Relaxed structures from a DFT study of the etch step *MoO2 + *O → MoO3(g) (the Mo is an adatom, and takes O from the terrace) on Mo(110) with 0.9 O per nm² on its terrace

They can include metastable forms and reference structures, such as a clean host or a free molecule. Learned potentials proposed many of the starting structures, and made any amorphous part.

A slab (Mo65O3), relaxed in r2SCAN+rVV10 with the first 32 atoms held:
68
Lattice="10.8912 0 0 -3.6304 10.2683 0 0 0 22.5" pbc="T T F"
Mo 0.908 1.284 6
Mo 3.63 1.284 6
Mo 6.353 1.284 6
Mo 9.076 1.284 6
Mo 0 3.851 6
Mo 2.723 3.851 6
Mo 5.446 3.851 6
Mo 8.168 3.851 6
Mo -0.908 6.418 6
Mo 1.815 6.418 6
Mo 4.538 6.418 6
Mo 7.261 6.418 6
Mo -1.815 8.985 6
Mo 0.908 8.985 6
Mo 3.63 8.985 6
Mo 6.353 8.985 6
Mo 0 0 8.223
Mo 2.723 0 8.223
Mo 5.446 0 8.223
Mo 8.168 0 8.223
Mo -0.908 2.567 8.223
Mo 1.815 2.567 8.223
Mo 4.538 2.567 8.223
Mo 7.261 2.567 8.223
Mo -1.815 5.134 8.223
Mo 0.908 5.134 8.223
Mo 3.63 5.134 8.223
Mo 6.353 5.134 8.223
Mo -2.723 7.701 8.223
Mo 0 7.701 8.223
Mo 2.723 7.701 8.223
Mo 5.446 7.701 8.223
Mo 0.878 1.259 10.42
Mo 3.638 1.271 10.445
Mo 2.721 3.849 10.443
Mo 1.813 6.43 10.431
Mo 4.568 6.441 10.42
Mo 7.278 6.412 10.443
Mo 0.905 8.972 10.429
Mo 6.337 1.29 10.467
Mo 9.067 1.291 10.455
Mo 0 3.836 10.479
Mo 8.172 3.847 10.468
Mo 5.448 3.855 10.5
Mo -0.897 6.405 10.467
Mo -1.806 8.974 10.456
Mo 3.618 8.998 10.465
Mo 6.356 8.983 10.456
Mo 1.81 2.44 12.585
Mo 7.372 2.507 12.645
Mo 8.962 5.161 12.584
Mo 3.62 5.26 12.57
Mo 0.011 7.664 12.593
Mo 2.693 7.744 12.583
Mo 5.447 7.699 12.551
Mo 8.172 7.675 12.6
Mo -3.617 10.249 12.559
Mo 4.64 10.233 12.592
Mo -0.877 10.267 12.572
Mo 5.454 0.033 12.652
Mo -0.894 2.624 12.714
Mo 0.896 5.126 12.694
Mo 6.314 5.094 12.713
Mo 4.475 2.631 12.791
O 5.927 1.635 13.811
O 0.623 3.457 14.003
O 4.838 4.335 14.024
Mo 2.716 3.877 14.333

A slab (Mo65O3), relaxed in r2SCAN+rVV10 with the first 32 atoms held:
68
Lattice="10.8912 0 0 -3.6304 10.2683 0 0 0 22.5" pbc="T T F"
Mo 0.908 1.284 6
Mo 3.63 1.284 6
Mo 6.353 1.284 6
Mo 9.076 1.284 6
Mo 0 3.851 6
Mo 2.723 3.851 6
Mo 5.446 3.851 6
Mo 8.168 3.851 6
Mo -0.908 6.418 6
Mo 1.815 6.418 6
Mo 4.538 6.418 6
Mo 7.261 6.418 6
Mo -1.815 8.985 6
Mo 0.908 8.985 6
Mo 3.63 8.985 6
Mo 6.353 8.985 6
Mo 0 0 8.223
Mo 2.723 0 8.223
Mo 5.446 0 8.223
Mo 8.168 0 8.223
Mo -0.908 2.567 8.223
Mo 1.815 2.567 8.223
Mo 4.538 2.567 8.223
Mo 7.261 2.567 8.223
Mo -1.815 5.134 8.223
Mo 0.908 5.134 8.223
Mo 3.63 5.134 8.223
Mo 6.353 5.134 8.223
Mo -2.723 7.701 8.223
Mo 0 7.701 8.223
Mo 2.723 7.701 8.223
Mo 5.446 7.701 8.223
Mo 3.632 1.273 10.45
Mo 6.35 1.293 10.448
Mo -0.001 3.831 10.427
Mo 2.701 3.821 10.426
Mo 5.442 3.848 10.432
Mo 1.805 6.39 10.445
Mo -1.817 8.988 10.439
Mo 3.663 9.001 10.419
Mo 0.907 1.274 10.464
Mo 9.08 1.287 10.465
Mo 8.163 3.864 10.47
Mo -0.9 6.412 10.487
Mo 4.542 6.435 10.468
Mo 7.242 6.437 10.496
Mo 0.89 8.982 10.452
Mo 6.379 8.989 10.45
Mo 5.414 0.056 12.589
Mo 4.573 2.525 12.607
Mo -0.889 2.596 12.582
Mo 1.817 2.578 12.558
Mo 7.253 2.587 12.574
Mo 3.697 5.006 12.58
Mo -1.718 5.077 12.619
Mo -0.032 7.757 12.643
Mo 2.684 7.79 12.572
Mo -0.912 10.232 12.596
Mo 7.269 10.225 12.583
Mo 4.548 10.253 12.551
Mo 6.379 5.103 12.703
Mo 0.932 5.174 12.705
Mo 8.151 7.679 12.669
Mo 5.324 7.748 12.841
O 7.807 6.03 13.808
O 1.327 6.787 13.994
Mo 3.356 6.484 14.492
O 5.048 7.255 14.726

A slab (Mo65O3), relaxed in r2SCAN+rVV10 with the first 32 atoms held:
68
Lattice="10.8912 0 0 -3.6304 10.2683 0 0 0 22.5" pbc="T T F"
Mo 0.908 1.284 6
Mo 3.63 1.284 6
Mo 6.353 1.284 6
Mo 9.076 1.284 6
Mo 0 3.851 6
Mo 2.723 3.851 6
Mo 5.446 3.851 6
Mo 8.168 3.851 6
Mo -0.908 6.418 6
Mo 1.815 6.418 6
Mo 4.538 6.418 6
Mo 7.261 6.418 6
Mo -1.815 8.985 6
Mo 0.908 8.985 6
Mo 3.63 8.985 6
Mo 6.353 8.985 6
Mo 0 0 8.223
Mo 2.723 0 8.223
Mo 5.446 0 8.223
Mo 8.168 0 8.223
Mo -0.908 2.567 8.223
Mo 1.815 2.567 8.223
Mo 4.538 2.567 8.223
Mo 7.261 2.567 8.223
Mo -1.815 5.134 8.223
Mo 0.908 5.134 8.223
Mo 3.63 5.134 8.223
Mo 6.353 5.134 8.223
Mo -2.723 7.701 8.223
Mo 0 7.701 8.223
Mo 2.723 7.701 8.223
Mo 5.446 7.701 8.223
Mo 0.894 1.283 10.446
Mo 3.633 1.263 10.447
Mo 6.351 1.287 10.441
Mo -0.015 3.843 10.443
Mo 2.675 3.796 10.387
Mo 5.462 3.845 10.444
Mo 4.561 6.453 10.447
Mo 3.655 8.995 10.446
Mo 6.375 9.01 10.449
Mo 9.076 1.302 10.464
Mo 8.154 3.869 10.467
Mo -0.882 6.398 10.461
Mo 1.812 6.4 10.46
Mo 7.239 6.433 10.516
Mo -1.817 8.982 10.462
Mo 0.904 8.971 10.453
Mo 8.078 0.049 12.547
Mo 1.788 2.557 12.534
Mo 3.622 4.985 12.456
Mo 5.422 0.049 12.607
Mo 4.575 2.516 12.595
Mo -0.887 2.584 12.585
Mo 7.241 2.625 12.61
Mo -1.802 5.149 12.587
Mo -2.592 7.661 12.619
Mo 7.186 10.247 12.639
Mo -0.876 10.259 12.564
Mo 0.951 5.177 12.714
Mo -0.02 7.747 12.667
Mo 2.701 7.784 12.66
Mo 6.359 5.138 12.804
Mo 5.406 7.702 12.815
O 6.985 8.64 13.796
O 1.395 6.752 13.949
Mo 3.73 6.301 14.357
O 5.711 6.261 14.35

A slab (Mo65O3), relaxed in r2SCAN+rVV10 with the first 32 atoms held:
68
Lattice="10.8912 0 0 -3.6304 10.2683 0 0 0 20" pbc="T T F"
Mo 0.908 1.284 6
Mo 3.63 1.284 6
Mo 6.353 1.284 6
Mo 9.076 1.284 6
Mo 0 3.851 6
Mo 2.723 3.851 6
Mo 5.446 3.851 6
Mo 8.168 3.851 6
Mo -0.908 6.418 6
Mo 1.815 6.418 6
Mo 4.538 6.418 6
Mo 7.261 6.418 6
Mo -1.815 8.985 6
Mo 0.908 8.985 6
Mo 3.63 8.985 6
Mo 6.353 8.985 6
Mo 0 0 8.223
Mo 2.723 0 8.223
Mo 5.446 0 8.223
Mo 8.168 0 8.223
Mo -0.908 2.567 8.223
Mo 1.815 2.567 8.223
Mo 4.538 2.567 8.223
Mo 7.261 2.567 8.223
Mo -1.815 5.134 8.223
Mo 0.908 5.134 8.223
Mo 3.63 5.134 8.223
Mo 6.353 5.134 8.223
Mo -2.723 7.701 8.223
Mo 0 7.701 8.223
Mo 2.723 7.701 8.223
Mo 5.446 7.701 8.223
Mo 0.878 1.259 10.422
Mo 3.638 1.271 10.444
Mo 2.721 3.849 10.442
Mo 1.813 6.43 10.431
Mo 4.569 6.442 10.421
Mo 7.278 6.411 10.443
Mo 0.906 8.972 10.429
Mo 6.338 1.29 10.466
Mo 9.067 1.29 10.454
Mo 0 3.835 10.477
Mo 8.171 3.846 10.468
Mo 5.448 3.856 10.5
Mo -0.898 6.405 10.467
Mo -1.805 8.975 10.456
Mo 3.618 8.998 10.465
Mo 6.357 8.982 10.455
Mo 5.451 7.695 12.55
Mo 1.81 2.44 12.585
Mo 7.371 2.508 12.645
Mo 8.96 5.162 12.585
Mo 3.619 5.263 12.57
Mo 0.012 7.662 12.592
Mo 2.693 7.745 12.583
Mo 8.172 7.674 12.601
Mo 4.642 10.235 12.59
Mo -3.618 10.25 12.558
Mo -0.875 10.265 12.572
Mo 5.455 0.035 12.651
Mo -0.893 2.622 12.714
Mo 0.895 5.124 12.692
Mo 6.313 5.095 12.715
Mo 4.473 2.634 12.793
O 5.923 1.637 13.811
O 0.62 3.455 14.003
O 4.837 4.338 14.026
Mo 2.713 3.882 14.331

A molecule (MoO3), relaxed in r2SCAN+rVV10:
4
MoO3
Mo 0.017 0.218 0.358
O -1.471 0.524 -0.413
O 1.3 0.702 -0.653
O 0.154 -1.443 0.708

A slab (Mo65O3), relaxed in r2SCAN+rVV10 with the first 32 atoms held:
68
Lattice="10.8912 0 0 -3.6304 10.2683 0 0 0 20" pbc="T T F"
Mo 0.908 1.284 6
Mo 3.63 1.284 6
Mo 6.353 1.284 6
Mo 9.076 1.284 6
Mo 0 3.851 6
Mo 2.723 3.851 6
Mo 5.446 3.851 6
Mo 8.168 3.851 6
Mo -0.908 6.418 6
Mo 1.815 6.418 6
Mo 4.538 6.418 6
Mo 7.261 6.418 6
Mo -1.815 8.985 6
Mo 0.908 8.985 6
Mo 3.63 8.985 6
Mo 6.353 8.985 6
Mo 0 0 8.223
Mo 2.723 0 8.223
Mo 5.446 0 8.223
Mo 8.168 0 8.223
Mo -0.908 2.567 8.223
Mo 1.815 2.567 8.223
Mo 4.538 2.567 8.223
Mo 7.261 2.567 8.223
Mo -1.815 5.134 8.223
Mo 0.908 5.134 8.223
Mo 3.63 5.134 8.223
Mo 6.353 5.134 8.223
Mo -2.723 7.701 8.223
Mo 0 7.701 8.223
Mo 2.723 7.701 8.223
Mo 5.446 7.701 8.223
Mo 0.919 1.271 10.448
Mo 6.355 1.276 10.449
Mo 0.004 3.809 10.422
Mo 5.454 3.845 10.447
Mo 8.176 3.852 10.448
Mo -0.92 6.427 10.449
Mo 1.802 6.427 10.447
Mo 0.895 8.994 10.449
Mo 3.671 8.995 10.422
Mo 6.368 8.978 10.447
Mo 3.615 1.282 10.461
Mo 9.085 1.277 10.457
Mo 2.723 3.847 10.48
Mo 4.541 6.419 10.48
Mo 7.257 6.432 10.461
Mo -1.808 8.98 10.466
Mo -0.883 2.564 12.549
Mo 4.55 10.245 12.549
Mo 2.711 0.056 12.588
Mo 4.627 2.528 12.572
Mo 7.295 2.543 12.611
Mo -1.798 5.129 12.586
Mo 6.42 5.063 12.573
Mo 0.832 5.158 12.554
Mo 8.111 7.693 12.588
Mo 2.675 7.765 12.554
Mo -3.617 10.258 12.6
Mo 1.825 10.254 12.587
Mo 1.869 2.641 12.71
Mo 3.795 5.018 12.721
Mo 5.394 7.626 12.71
Mo -0.067 7.749 12.813
O 2.205 4.388 13.979
O 3.859 6.727 13.978
Mo 1.745 6.468 14.457
O 0.3 7.487 14.84

A slab (Mo65O3), relaxed in r2SCAN+rVV10 with the first 32 atoms held:
68
Lattice="10.8912 0 0 -3.6304 10.2683 0 0 0 20" pbc="T T F"
Mo 0.908 1.284 6
Mo 3.63 1.284 6
Mo 6.353 1.284 6
Mo 9.076 1.284 6
Mo 0 3.851 6
Mo 2.723 3.851 6
Mo 5.446 3.851 6
Mo 8.168 3.851 6
Mo -0.908 6.418 6
Mo 1.815 6.418 6
Mo 4.538 6.418 6
Mo 7.261 6.418 6
Mo -1.815 8.985 6
Mo 0.908 8.985 6
Mo 3.63 8.985 6
Mo 6.353 8.985 6
Mo 0 0 8.223
Mo 2.723 0 8.223
Mo 5.446 0 8.223
Mo 8.168 0 8.223
Mo -0.908 2.567 8.223
Mo 1.815 2.567 8.223
Mo 4.538 2.567 8.223
Mo 7.261 2.567 8.223
Mo -1.815 5.134 8.223
Mo 0.908 5.134 8.223
Mo 3.63 5.134 8.223
Mo 6.353 5.134 8.223
Mo -2.723 7.701 8.223
Mo 0 7.701 8.223
Mo 2.723 7.701 8.223
Mo 5.446 7.701 8.223
Mo 6.356 1.278 10.442
Mo 0 3.82 10.429
Mo 5.456 3.843 10.445
Mo 8.174 3.85 10.441
Mo -0.919 6.43 10.448
Mo 0.892 8.991 10.448
Mo 3.66 8.995 10.429
Mo 0.917 1.271 10.452
Mo 3.62 1.279 10.46
Mo 9.083 1.279 10.46
Mo 2.722 3.842 10.475
Mo 1.821 6.414 10.471
Mo 4.545 6.422 10.475
Mo 7.262 6.429 10.46
Mo -1.815 8.985 10.457
Mo 6.368 8.98 10.452
Mo 2.733 0.03 12.581
Mo 4.624 2.519 12.573
Mo -0.886 2.56 12.552
Mo 7.274 2.558 12.605
Mo -1.8 5.132 12.604
Mo 6.427 5.069 12.574
Mo 0.798 5.176 12.582
Mo 8.143 7.681 12.581
Mo 2.647 7.791 12.582
Mo -3.621 10.261 12.593
Mo 1.822 10.255 12.605
Mo 4.552 10.25 12.552
Mo 1.868 2.635 12.685
Mo 3.783 5.026 12.691
Mo 5.399 7.629 12.684
Mo -0.004 7.704 12.661
O 2.149 4.375 13.987
O 3.852 6.784 13.987
Mo 1.952 6.321 14.657
O 1.002 6.993 15.879

A slab (Mo65O3), relaxed in r2SCAN+rVV10 with the first 32 atoms held:
68
Lattice="10.8912 0 0 -3.6304 10.2683 0 0 0 20" pbc="T T F"
Mo 0.908 1.284 6
Mo 3.63 1.284 6
Mo 6.353 1.284 6
Mo 9.076 1.284 6
Mo 0 3.851 6
Mo 2.723 3.851 6
Mo 5.446 3.851 6
Mo 8.168 3.851 6
Mo -0.908 6.418 6
Mo 1.815 6.418 6
Mo 4.538 6.418 6
Mo 7.261 6.418 6
Mo -1.815 8.985 6
Mo 0.908 8.985 6
Mo 3.63 8.985 6
Mo 6.353 8.985 6
Mo 0 0 8.223
Mo 2.723 0 8.223
Mo 5.446 0 8.223
Mo 8.168 0 8.223
Mo -0.908 2.567 8.223
Mo 1.815 2.567 8.223
Mo 4.538 2.567 8.223
Mo 7.261 2.567 8.223
Mo -1.815 5.134 8.223
Mo 0.908 5.134 8.223
Mo 3.63 5.134 8.223
Mo 6.353 5.134 8.223
Mo -2.723 7.701 8.223
Mo 0 7.701 8.223
Mo 2.723 7.701 8.223
Mo 5.446 7.701 8.223
Mo 3.601 1.274 10.43
Mo 6.369 1.277 10.448
Mo 8.179 3.838 10.448
Mo -0.914 6.418 10.442
Mo 1.805 6.425 10.446
Mo 7.261 6.449 10.43
Mo 0.905 8.991 10.442
Mo 0.892 1.288 10.452
Mo 9.076 1.283 10.456
Mo -0.001 3.839 10.46
Mo 2.715 3.847 10.475
Mo 5.44 3.855 10.47
Mo 4.539 6.426 10.475
Mo -1.822 8.99 10.46
Mo 3.64 8.99 10.46
Mo 6.344 8.998 10.451
Mo 2.709 0.018 12.551
Mo 5.438 0.014 12.604
Mo 10.881 0.007 12.593
Mo 4.613 2.478 12.582
Mo -0.881 2.587 12.581
Mo 6.462 5.092 12.582
Mo 9.061 5.137 12.605
Mo 0.833 5.2 12.573
Mo -0.014 7.712 12.606
Mo 2.636 7.75 12.574
Mo 8.146 7.708 12.552
Mo 4.528 10.236 12.582
Mo 1.862 2.64 12.685
Mo 7.267 2.562 12.659
Mo 3.477 5.243 12.692
Mo 5.394 7.632 12.685
O 3.407 3.489 13.985
O 5.109 5.893 13.985
Mo 5.318 3.941 14.652
O 6.286 3.255 15.853
